Relaxed structures from a DFT study of these cases:
- an O vacancy near the interface of amorphous HfO2 on amorphous InGaZn4O7
- an O vacancy with added 2 F near the interface of amorphous HfO2 on amorphous InGaZn4O7

They can include metastable forms and reference structures, such as a clean host or a free molecule. Learned potentials proposed many of the starting structures, and made any amorphous part.

A periodic cell (F2Ga11Hf40In11O156Zn44), relaxed in r2SCAN:
264
Lattice="11 0 0 0 11 0 0 0 26.5684" pbc="T T T"
O 4.383 8.612 0.122
O 2.944 6.485 0.646
O 10.96 7.134 0.565
In 1.549 2.504 0.834
O 6.767 8.973 0.916
O 9.723 9.509 0.896
Zn 0.181 10.79 1.032
Zn 7.344 7.117 1.12
O 6.175 5.556 1.319
Zn 5.902 1.8 1.441
O 1.34 4.469 1.45
Zn 2.86 8.376 1.443
O 5.181 10.98 1.543
O 1.848 9.956 1.576
In 7.989 10.519 1.584
O 10.9 1.589 2
Zn 4.423 6.024 1.96
Zn 3.339 0.045 2.174
Zn 10.181 7.946 2.194
O 7.824 1.452 2.305
O 2.666 1.86 2.478
Zn 5.552 9.146 2.522
O 5.436 3.241 2.616
Ga 9.334 2.365 2.748
O 8.927 4.131 2.668
Zn 6.953 4.376 2.691
O 8.438 7.256 2.784
O 4.251 7.804 2.867
Zn 1.485 5.164 3.205
O 3.466 5.425 3.613
O 0.138 6.5 3.649
O 7.073 9.956 3.581
Zn 1.01 1.836 3.705
In 3.761 3.22 3.753
O 10.283 9.162 3.925
O 4.022 10.561 4.02
In 9.067 5.71 4.119
Zn 5.817 0.234 4.385
O 1.739 3.525 4.436
O 9.991 1.872 4.493
Zn 8.23 8.692 4.465
O 7.117 4.877 4.625
Ga 3.658 7.053 4.594
O 2.219 8.337 4.594
Zn 10.169 10.937 4.712
Ga 0.43 7.941 4.773
O 5.05 2.047 5.037
O 1.304 0.295 5.087
Ga 2.765 10.021 5.175
Zn 6.39 3.353 5.464
O 8.291 7.194 5.674
O 5.077 7.381 5.716
Zn 1.071 4.681 5.922
O 10.072 4.951 5.856
Zn 9.591 3.057 6.085
Zn 6.546 6.131 6.098
O 8.923 10.391 6.099
O 2.398 6.071 6.304
O 6.044 10.824 6.384
Ga 1.213 1.34 6.641
O 0.109 7.918 6.577
O 7.801 2.415 6.719
Zn 4.706 1.274 6.765
Zn 5.385 8.973 6.775
Ga 7.717 0.5 6.938
O 0.485 2.982 6.923
O 5.375 4.497 6.872
O 3.333 9.494 6.889
In 9.484 6.56 7.323
O 2.883 1.13 7.405
Zn 10.218 9.551 7.357
Zn 3.741 5.287 7.504
Zn 2.01 7.625 7.571
O 0.141 0.273 7.702
O 7.646 5.527 7.979
In 6.626 3.643 8.405
O 6.36 8.33 8.392
O 5.285 2.006 8.477
Ga 2.694 10.439 8.466
O 7.746 0.27 8.748
Zn 0.66 3.87 8.721
O 10.69 5.546 8.728
O 9.427 8.376 8.745
O 1.497 9.058 8.839
O 2.624 4.132 8.909
O 3.53 6.875 8.884
Zn 3.348 2.339 9.178
Ga 0.264 0.899 9.44
Zn 4.658 8.335 9.52
In 6.749 6.446 9.627
O 4.232 10.233 9.594
Zn 5.767 0.564 9.653
O 2.065 0.749 9.824
O 10.693 2.571 9.804
In 7.739 9.34 9.79
O 5.378 4.86 10.012
In 10.972 8.913 10.301
Zn 8.317 1.341 10.43
O 7.415 3.104 10.411
O 10.13 10.851 10.384
In 3.337 5.464 10.478
Ga 10.275 5.901 10.459
O 8.434 6.097 10.898
O 6.075 7.953 10.931
O 4.144 2.04 10.97
O 0.568 7.071 11.051
O 6.945 10.955 11.087
Zn 5.617 3.313 11.334
O 8.955 8.836 11.494
In 3.36 10.958 11.505
Zn 8.423 4.255 11.684
O 10.428 4.535 11.705
Zn 10.809 2.622 11.76
O 1.603 9.774 11.896
O 2.334 4.513 12.123
O 3.722 6.852 12.112
Zn 2.094 7.938 12.13
Zn 9.428 10.589 12.243
O 9.142 1.568 12.31
Zn 2.867 2.618 12.422
Zn 8.231 7.388 12.544
O 4.729 9.709 12.606
Ga 5.179 7.887 12.666
O 1.08 1.826 12.94
Zn 6.437 10.691 12.935
Zn 0.643 5.412 13.008
O 5.07 3.938 13.099
O 3.731 0.986 13.388
O 6.544 6.889 13.498
O 8.189 4.044 13.609
O 6.581 1.519 13.722
Zn 3.496 5.064 13.665
O 1.412 7.105 13.734
Zn 1.061 10.852 13.651
O 9.559 6.717 13.837
Ga 8.303 2.192 13.881
O 10.232 9.955 13.881
Zn 6.445 4.898 14.147
Zn 10.799 8.119 14.322
O 7.244 9.474 14.255
O 10.954 4.253 14.52
Zn 4.084 10.276 14.54
Hf 4.902 2.232 14.685
O 3.012 3.178 14.694
O 4.57 8.175 14.701
O 2.207 9.711 14.812
Hf 1.115 2.637 14.944
Hf 9.336 5.316 15.228
O 9.317 1.471 15.253
Hf 2.61 7.743 15.348
Hf 8.793 10.236 15.399
O 3.065 5.754 15.454
O 1.001 0.799 15.553
Hf 6.578 7.775 15.564
O 5.853 3.671 15.707
O 7.358 5.835 15.75
O 4.741 0.655 15.985
O 0.69 7.87 16.144
F 8.502 3.65 16.17
O 8.502 8.291 16.159
O 7.485 0.386 16.457
O 10.311 9.909 16.657
O 1.349 3.366 16.834
Hf 1.336 10.262 16.877
O 9.898 5.927 17.016
O 5.334 6.602 17.006
O 5.896 9.094 17.034
O 2.942 8.806 17.111
Hf 2.805 4.735 17.189
Hf 8.663 1.925 17.324
Hf 6.337 4.785 17.44
Hf 10.188 7.918 17.529
Hf 5.809 0.08 17.614
O 4.38 3.79 17.763
O 1.885 0.728 18.088
Hf 4.458 7.993 18.171
O 10.143 0.921 18.273
O 7.231 3.054 18.271
O 10.029 3.403 18.259
O 2.898 6.306 18.447
Hf 0.769 2.289 18.559
O 7.75 6.061 18.681
O 0.545 9.219 18.664
O 7.546 0.51 18.854
O 8.811 8.727 18.919
O 4.646 9.984 18.946
O 5.157 1.564 19.176
O 2.119 3.907 19.192
Hf 9.471 5.127 19.198
O 0.085 6.631 19.183
F 5.538 4.989 19.394
Hf 9.277 10.626 19.647
O 5.574 7.581 19.834
Hf 4.175 3.384 19.878
Hf 1.675 5.704 20.198
Hf 7.633 7.692 20.211
Hf 7.127 2.094 20.294
Hf 4.358 0.113 20.549
O 8.463 3.757 20.51
Hf 1.135 8.98 20.517
O 0.487 2.084 20.554
O 2.395 10.498 20.676
O 8.892 1.212 20.833
O 10.802 4.705 20.844
O 2.627 7.595 20.79
O 3.291 1.863 20.995
O 8.893 6.448 20.994
O 10.799 10.439 21.055
O 5.74 3.303 21.203
O 3.433 4.924 21.204
O 8.275 9.577 21.26
O 6.181 0.547 21.39
Hf 9.864 2.822 21.63
Hf 4.676 7.438 21.687
Hf 1.578 0.973 21.878
O 4.704 9.512 21.861
O 10.937 7.959 22.024
O 6.694 7.994 22.158
O 1.338 5.868 22.372
Hf 10.109 5.953 22.529
O 5.704 5.892 22.609
O 7.838 2.564 22.734
Hf 6.607 10.041 22.664
O 1.641 3.069 22.897
Hf 9.932 9.885 22.905
O 10.819 1.157 23.038
Hf 6.456 4.071 22.969
O 1.44 9.701 22.972
Hf 2.844 4.542 23.128
O 10.246 3.963 23.293
O 3.583 7.376 23.386
Hf 1.541 7.672 23.433
O 8.224 5.495 23.483
O 8.283 10.894 23.562
O 2.593 0.861 23.681
O 4.559 3.5 23.674
O 8.867 8.25 23.761
Hf 7.085 7.108 24.096
O 5.704 0.652 24.254
O 10.958 6.756 24.5
O 6.08 8.942 24.494
Hf 0.383 2.526 24.564
Hf 7.715 1.505 24.659
O 2.431 5.684 24.814
O 10.731 9.74 24.813
Hf 4.067 1.866 24.879
Hf 1.835 10.444 24.937
O 7.102 3.575 24.991
Zn 9.03 4.193 24.964
O 9.47 2.119 25.225
O 5.59 6.137 25.248
O 2.128 8.446 25.253
O 2.314 2.94 25.487
Hf 3.89 7.16 25.462
Hf 9.847 8.118 25.668
O 3.629 0.038 25.833
O 10.887 4.173 25.791
O 8.177 7.032 25.913
O 0.836 0.896 26.023
Hf 5.54 10.186 26.078
O 7.253 0.396 26.331
Zn 5.863 4.412 26.284
O 5.019 2.637 26.449
Hf 1.081 5.659 26.399

A periodic cell (F2Ga11Hf40In11O156Zn44), relaxed in r2SCAN:
264
Lattice="11 0 0 0 11 0 0 0 26.5684" pbc="T T T"
O 4.391 8.62 0.137
O 10.943 7.112 0.548
O 2.956 6.474 0.66
In 1.469 2.503 0.865
O 6.78 8.97 0.899
O 9.717 9.494 0.863
Zn 7.343 7.107 1.109
Zn 0.161 10.777 1.058
O 6.178 5.549 1.316
Zn 5.897 1.796 1.425
Zn 2.865 8.366 1.449
O 1.281 4.473 1.483
O 1.867 9.964 1.494
O 5.169 10.979 1.518
In 7.99 10.517 1.572
O 10.859 1.565 2.033
Zn 4.426 6.01 1.969
Zn 3.331 0.057 2.167
Zn 10.17 7.923 2.178
O 7.799 1.443 2.306
O 2.626 1.854 2.495
Zn 5.546 9.142 2.491
O 5.389 3.246 2.574
O 8.899 4.121 2.681
Zn 6.922 4.362 2.7
Ga 9.3 2.357 2.78
O 8.426 7.253 2.781
O 4.25 7.802 2.873
Zn 1.472 5.173 3.23
O 3.455 5.424 3.618
O 7.056 9.953 3.57
Zn 0.986 1.839 3.733
O 0.117 6.51 3.651
In 3.74 3.212 3.753
O 10.264 9.174 3.908
O 3.999 10.577 4.015
In 9.046 5.707 4.124
Zn 5.801 0.227 4.386
Zn 8.212 8.682 4.445
O 9.962 1.874 4.519
O 1.722 3.527 4.453
O 7.09 4.877 4.626
Ga 3.639 7.056 4.597
O 2.2 8.351 4.582
Zn 10.145 10.935 4.729
Ga 0.409 7.956 4.769
O 5.041 2.055 5.035
O 1.277 0.295 5.105
Ga 2.749 10.031 5.177
Zn 6.378 3.356 5.487
O 8.276 7.196 5.67
O 5.059 7.382 5.721
Zn 1.05 4.686 5.936
O 10.051 4.957 5.863
Zn 9.569 3.064 6.112
Zn 6.532 6.136 6.105
O 8.908 10.393 6.119
O 2.379 6.088 6.287
O 6.026 10.837 6.386
O 0.092 7.936 6.574
Ga 1.19 1.347 6.66
O 7.779 2.418 6.742
Zn 4.689 1.292 6.771
Zn 5.375 8.979 6.77
O 0.462 2.991 6.937
O 5.357 4.497 6.883
O 3.318 9.499 6.888
Ga 7.701 0.5 6.953
In 9.469 6.575 7.327
O 2.865 1.134 7.409
Zn 10.21 9.564 7.383
Zn 3.719 5.294 7.483
Zn 1.998 7.651 7.557
O 0.113 0.296 7.727
O 7.629 5.532 7.978
In 6.595 3.651 8.428
O 6.356 8.345 8.38
O 5.254 2.009 8.501
Ga 2.683 10.454 8.471
Zn 0.636 3.869 8.741
O 10.686 5.561 8.724
O 7.719 0.269 8.766
O 9.416 8.382 8.764
O 1.476 9.081 8.83
O 2.607 4.137 8.884
O 3.513 6.898 8.856
Zn 3.337 2.354 9.205
Ga 0.249 0.915 9.47
Zn 4.649 8.356 9.494
Zn 5.763 0.549 9.646
In 6.739 6.454 9.625
O 4.214 10.251 9.602
O 2.057 0.765 9.838
O 10.676 2.581 9.838
In 7.728 9.339 9.821
O 5.353 4.88 10.026
In 10.976 8.928 10.32
Zn 8.293 1.363 10.44
O 7.393 3.124 10.419
In 3.293 5.498 10.44
O 10.111 10.853 10.396
Ga 10.28 5.919 10.457
O 8.431 6.117 10.897
O 6.061 7.973 10.902
O 4.109 2.089 11.028
O 0.565 7.089 11.06
O 6.926 10.98 11.114
Zn 5.605 3.355 11.374
O 8.948 8.832 11.525
In 3.324 10.978 11.531
Zn 8.426 4.271 11.685
O 10.421 4.551 11.693
Zn 10.79 2.633 11.819
O 1.587 9.756 11.903
O 2.284 4.579 12.067
O 3.724 6.849 12.11
Zn 2.086 7.925 12.182
Zn 9.396 10.606 12.246
O 9.111 1.582 12.317
Zn 2.779 2.664 12.378
Zn 8.275 7.357 12.57
Ga 5.163 7.92 12.627
O 4.69 9.705 12.581
O 1.094 1.735 12.901
Zn 6.342 10.78 12.951
Zn 0.581 5.394 13.072
O 5.159 4 13.168
O 3.761 0.921 13.448
O 6.54 6.977 13.477
O 8.154 4.094 13.6
Zn 3.521 5.141 13.569
Zn 1.051 10.801 13.648
O 6.562 1.609 13.792
O 1.373 7.115 13.776
Ga 8.311 2.267 13.878
O 9.571 6.625 13.899
O 10.181 9.961 13.892
Zn 6.491 5.033 14.081
O 10.708 3.886 14.33
Zn 10.738 8.122 14.318
O 7.11 9.544 14.263
O 2.954 3.204 14.38
Zn 4.059 10.219 14.602
Hf 4.812 2.238 14.658
O 4.469 8.172 14.747
Hf 1.125 2.628 14.927
O 2.18 9.681 14.868
O 9.259 1.497 15.26
Hf 8.682 10.32 15.338
Hf 9.513 5.266 15.357
O 3.218 5.765 15.39
O 0.928 0.795 15.524
Hf 2.499 7.668 15.468
Hf 6.498 7.792 15.548
O 7.346 5.819 15.693
F 0.465 5.662 15.77
O 4.683 0.703 16.026
O 5.141 3.761 16.037
O 8.442 8.342 16.085
F 8.29 3.68 16.181
O 0.559 8.16 16.182
O 7.404 0.462 16.444
O 10.085 10.109 16.722
O 1.796 3.267 16.76
Hf 1.215 10.274 16.837
Hf 3.34 4.6 17.042
O 5.407 6.605 17.042
O 5.824 9.117 16.983
O 2.839 8.792 17.218
Hf 8.685 1.894 17.323
O 9.572 6.087 17.301
Hf 6.536 4.812 17.456
Hf 10.006 8.066 17.493
Hf 5.781 0.091 17.611
O 1.88 0.703 18.046
O 10.202 3.525 18.014
O 2.924 6.217 18.204
Hf 4.427 7.966 18.186
O 7.293 3.008 18.295
O 10.168 1.066 18.378
Hf 0.887 2.331 18.497
O 4.831 4.312 18.478
O 0.215 9.441 18.697
O 7.602 0.484 18.85
O 7.551 5.829 18.909
O 8.627 8.699 18.902
O 4.724 9.903 18.962
O 5.107 1.519 19.189
O 2.302 3.802 19.176
Hf 9.493 5.08 19.202
O 0.334 6.928 19.35
Hf 9.374 10.578 19.596
O 5.582 7.455 19.827
Hf 1.843 5.693 20.022
Hf 4.163 3.245 20.075
Hf 7.206 2.025 20.326
Hf 7.614 7.649 20.283
O 8.633 3.627 20.414
Hf 1.06 8.764 20.37
O 0.649 2.008 20.524
O 2.786 7.58 20.538
O 2.395 10.32 20.547
Hf 4.353 10.988 20.55
O 10.946 4.677 20.685
O 8.971 1.117 20.867
O 9.012 6.428 20.92
O 5.876 3.443 21.09
O 10.887 10.36 21.076
O 3.336 1.681 21.183
O 3.544 4.999 21.16
O 8.355 9.527 21.28
O 6.195 0.499 21.371
Hf 10.035 2.72 21.566
Hf 4.662 7.415 21.666
Hf 1.585 0.707 21.84
O 4.694 9.476 21.901
O 6.695 7.997 22.148
O 10.945 8.016 22.074
O 1.393 5.975 22.288
Hf 10.228 5.897 22.445
O 5.706 5.899 22.622
O 7.79 2.525 22.664
Hf 6.593 10.047 22.711
Hf 9.867 9.882 22.85
O 10.841 1.164 22.947
O 1.73 3.293 22.984
Hf 6.522 4.088 22.968
O 1.675 9.731 23.013
Hf 2.952 4.72 23.124
O 10.285 3.948 23.179
O 8.254 5.503 23.408
O 3.535 7.289 23.355
Hf 1.507 7.728 23.483
O 4.609 3.502 23.629
O 8.269 10.903 23.563
O 2.35 1.017 23.789
O 8.805 8.293 23.793
Hf 7.095 7.083 24.092
O 5.712 0.602 24.21
Hf 0.539 2.477 24.495
O 10.931 6.72 24.471
O 6.033 8.893 24.495
Hf 7.735 1.529 24.648
O 10.79 9.656 24.721
Hf 4.053 1.903 24.849
Zn 9.133 4.159 24.881
O 2.44 5.687 24.859
O 7.18 3.606 24.965
Hf 1.844 10.44 25.007
O 9.531 2.108 25.086
O 5.583 6.117 25.244
O 2.139 8.42 25.301
Hf 3.897 7.169 25.472
O 2.392 2.912 25.614
Hf 9.835 8.097 25.641
O 10.973 4.116 25.73
O 3.662 0.038 25.764
O 8.178 6.988 25.904
O 0.803 0.879 26.052
Hf 5.553 10.189 26.055
O 7.273 0.396 26.309
Zn 5.909 4.41 26.267
O 5.123 2.605 26.367
Hf 1.087 5.637 26.415

A periodic cell (F2Ga11Hf40In11O156Zn44), relaxed in r2SCAN:
264
Lattice="11 0 0 0 11 0 0 0 26.5684" pbc="T T T"
O 4.38 8.625 0.152
O 10.95 7.116 0.552
O 2.952 6.481 0.662
In 1.465 2.513 0.835
O 6.772 8.968 0.909
O 9.715 9.497 0.862
Zn 7.339 7.11 1.112
Zn 0.158 10.783 1.051
O 6.179 5.548 1.317
Zn 5.914 1.787 1.408
O 1.293 4.475 1.472
Zn 2.853 8.364 1.459
O 1.854 9.96 1.509
O 5.166 10.978 1.529
In 7.986 10.51 1.577
O 10.861 1.57 2.02
Zn 4.428 6.014 1.962
Zn 3.325 0.058 2.153
Zn 10.171 7.927 2.175
O 7.805 1.435 2.319
O 2.628 1.86 2.464
Zn 5.537 9.141 2.497
O 5.412 3.229 2.573
O 8.909 4.119 2.67
Zn 6.932 4.359 2.689
Ga 9.305 2.354 2.774
O 8.431 7.251 2.78
O 4.248 7.796 2.877
Zn 1.482 5.167 3.218
O 3.463 5.411 3.608
O 0.123 6.497 3.646
O 7.055 9.947 3.574
Zn 0.995 1.834 3.708
In 3.747 3.204 3.727
O 10.27 9.165 3.901
O 4 10.575 4.005
In 9.055 5.702 4.114
Zn 5.801 0.23 4.37
O 1.732 3.516 4.439
Zn 8.214 8.677 4.444
O 9.97 1.869 4.511
O 7.103 4.872 4.617
Ga 3.64 7.04 4.595
O 2.203 8.34 4.57
Zn 10.154 10.931 4.71
Ga 0.415 7.946 4.758
O 5.042 2.049 5.024
O 1.283 0.288 5.079
Ga 2.751 10.021 5.16
Zn 6.382 3.349 5.462
O 8.284 7.189 5.667
O 5.061 7.368 5.719
Zn 1.058 4.678 5.913
O 10.059 4.95 5.856
Zn 9.575 3.057 6.099
Zn 6.542 6.13 6.092
O 8.91 10.382 6.096
O 2.39 6.08 6.263
O 6.024 10.83 6.377
Ga 1.201 1.339 6.63
O 0.103 7.923 6.564
O 7.782 2.411 6.725
Zn 4.691 1.291 6.759
Zn 5.378 8.971 6.754
Ga 7.704 0.493 6.923
O 0.471 2.981 6.916
O 5.369 4.485 6.865
O 3.314 9.48 6.873
In 9.478 6.561 7.319
O 2.87 1.118 7.39
Zn 10.213 9.55 7.356
Zn 3.729 5.282 7.453
Zn 2.016 7.649 7.531
O 0.13 0.275 7.693
O 7.638 5.519 7.973
In 6.6 3.64 8.41
O 6.361 8.333 8.367
O 5.253 2.001 8.497
Ga 2.683 10.441 8.453
O 7.728 0.259 8.737
Zn 0.657 3.87 8.708
O 10.686 5.547 8.727
O 9.423 8.367 8.736
O 3.528 6.886 8.83
O 1.49 9.061 8.825
O 2.624 4.124 8.851
Zn 3.333 2.338 9.201
Ga 0.258 0.902 9.43
Zn 4.66 8.338 9.485
Zn 5.762 0.523 9.613
In 6.749 6.436 9.619
O 4.216 10.231 9.581
O 2.062 0.755 9.82
O 10.69 2.574 9.791
In 7.733 9.326 9.785
O 5.364 4.857 10.01
In 10.979 8.906 10.296
Zn 8.276 1.337 10.393
O 7.391 3.11 10.41
In 3.318 5.486 10.406
O 10.134 10.836 10.363
Ga 10.276 5.898 10.46
O 8.431 6.093 10.902
O 6.067 7.948 10.895
O 4.09 2.061 11.033
O 0.562 7.071 11.061
O 6.916 10.949 11.079
Zn 5.593 3.313 11.346
O 8.95 8.834 11.478
In 3.353 10.952 11.513
Zn 10.781 2.613 11.747
Zn 8.422 4.248 11.675
O 10.416 4.531 11.709
O 1.605 9.762 11.893
O 2.322 4.542 12.009
O 3.733 6.833 12.09
O 9.09 1.565 12.232
Zn 2.104 7.933 12.161
Zn 9.444 10.596 12.219
Zn 2.742 2.616 12.387
Zn 8.266 7.396 12.545
Ga 5.177 7.885 12.631
O 4.716 9.681 12.571
Zn 6.385 10.703 12.928
O 1.006 1.827 12.962
Zn 0.691 5.379 12.979
O 5.176 3.962 13.145
O 3.692 0.872 13.459
Zn 3.533 5.093 13.536
O 6.561 6.929 13.462
O 8.217 4.028 13.626
O 6.49 1.56 13.714
O 1.43 7.059 13.738
Zn 1.074 10.821 13.654
Ga 8.236 2.159 13.792
O 10.227 9.9 13.829
O 9.527 6.697 13.896
Zn 6.48 4.99 14.049
O 7.195 9.489 14.248
Zn 10.829 8.091 14.305
O 2.978 3.187 14.357
O 0.016 4.306 14.54
Zn 4.058 10.191 14.573
Hf 4.787 2.203 14.662
O 4.552 8.158 14.71
O 2.171 9.579 14.825
Hf 1.146 2.656 15.004
O 9.172 1.318 15.098
Hf 9.368 5.271 15.242
Hf 8.771 10.21 15.338
O 3.209 5.719 15.358
Hf 2.575 7.642 15.427
O 1.129 0.752 15.465
Hf 6.531 7.758 15.559
O 7.311 5.752 15.674
O 4.768 0.65 16.009
O 5.213 3.726 16.034
O 0.647 7.692 16.15
F 8.321 3.621 16.192
O 8.459 8.244 16.158
F 10.675 2.624 16.533
O 10.34 9.85 16.527
O 7.551 0.326 16.563
O 2.022 3.297 16.795
Hf 1.354 10.259 16.855
O 5.38 6.539 17.022
O 5.866 9.063 17.002
Hf 3.473 4.662 17.063
O 9.764 5.871 17.125
O 2.911 8.786 17.161
Hf 8.772 1.857 17.298
Hf 6.606 4.75 17.483
Hf 10.144 7.927 17.483
Hf 5.832 0.051 17.642
O 1.932 0.704 18.043
Hf 4.456 7.929 18.19
O 10.192 0.869 18.282
O 7.377 2.978 18.337
O 2.963 6.242 18.255
Hf 0.914 2.353 18.436
O 4.912 4.304 18.515
O 0.404 9.297 18.619
O 10.145 3.42 18.657
O 7.645 5.909 18.811
O 8.767 8.685 18.916
O 7.552 0.451 18.954
O 4.734 9.886 18.957
O 5.083 1.52 19.172
O 2.288 3.822 19.231
O 0.19 6.751 19.234
Hf 9.528 5.17 19.306
Hf 9.329 10.6 19.625
O 5.607 7.445 19.834
Hf 4.153 3.233 20.088
Hf 1.821 5.685 20.069
Hf 7.641 7.715 20.29
Hf 7.22 2.074 20.381
Hf 1.097 8.829 20.393
O 0.722 1.989 20.47
O 2.4 10.347 20.548
Hf 4.37 10.997 20.543
O 2.742 7.581 20.564
O 8.521 3.807 20.696
O 9.022 1.235 20.812
O 10.953 4.744 20.829
O 8.974 6.488 20.999
O 5.836 3.448 21.111
O 10.866 10.367 21.055
O 3.372 1.678 21.217
O 3.549 5.021 21.176
O 8.328 9.566 21.288
O 6.188 0.507 21.374
Hf 10.127 2.811 21.475
Hf 4.679 7.397 21.675
Hf 1.597 0.743 21.847
O 4.687 9.472 21.888
O 10.964 8.004 22.059
O 6.692 8.018 22.162
O 1.419 5.976 22.332
Hf 10.195 5.91 22.526
O 5.726 5.911 22.641
O 7.636 2.403 22.719
Hf 6.561 10.069 22.732
O 10.845 1.205 22.904
O 1.724 3.273 22.93
Hf 9.876 9.855 22.858
Hf 6.559 4.082 22.969
O 1.644 9.742 22.999
Hf 2.951 4.698 23.134
O 10.275 3.923 23.208
O 3.559 7.323 23.366
O 8.258 5.483 23.466
Hf 1.528 7.729 23.475
O 4.625 3.509 23.642
O 8.275 10.852 23.596
O 2.353 1.017 23.794
O 8.853 8.234 23.764
Hf 7.091 7.087 24.092
O 5.698 0.564 24.223
Hf 0.518 2.483 24.468
O 10.957 6.717 24.491
O 6.034 8.884 24.516
Hf 7.733 1.514 24.648
O 10.78 9.67 24.73
Hf 4.053 1.907 24.848
Zn 9.13 4.134 24.928
O 2.462 5.69 24.862
O 7.191 3.597 24.992
Hf 1.841 10.447 25.007
O 9.534 2.083 25.091
O 5.59 6.124 25.259
O 2.14 8.429 25.297
Hf 3.907 7.178 25.475
O 2.386 2.931 25.575
O 10.972 4.112 25.743
Hf 9.844 8.099 25.652
O 3.649 0.046 25.781
O 8.177 7.02 25.911
O 0.805 0.884 26.049
Hf 5.542 10.19 26.068
O 7.246 0.406 26.333
Zn 5.906 4.409 26.265
O 5.108 2.608 26.371
Hf 1.094 5.643 26.405
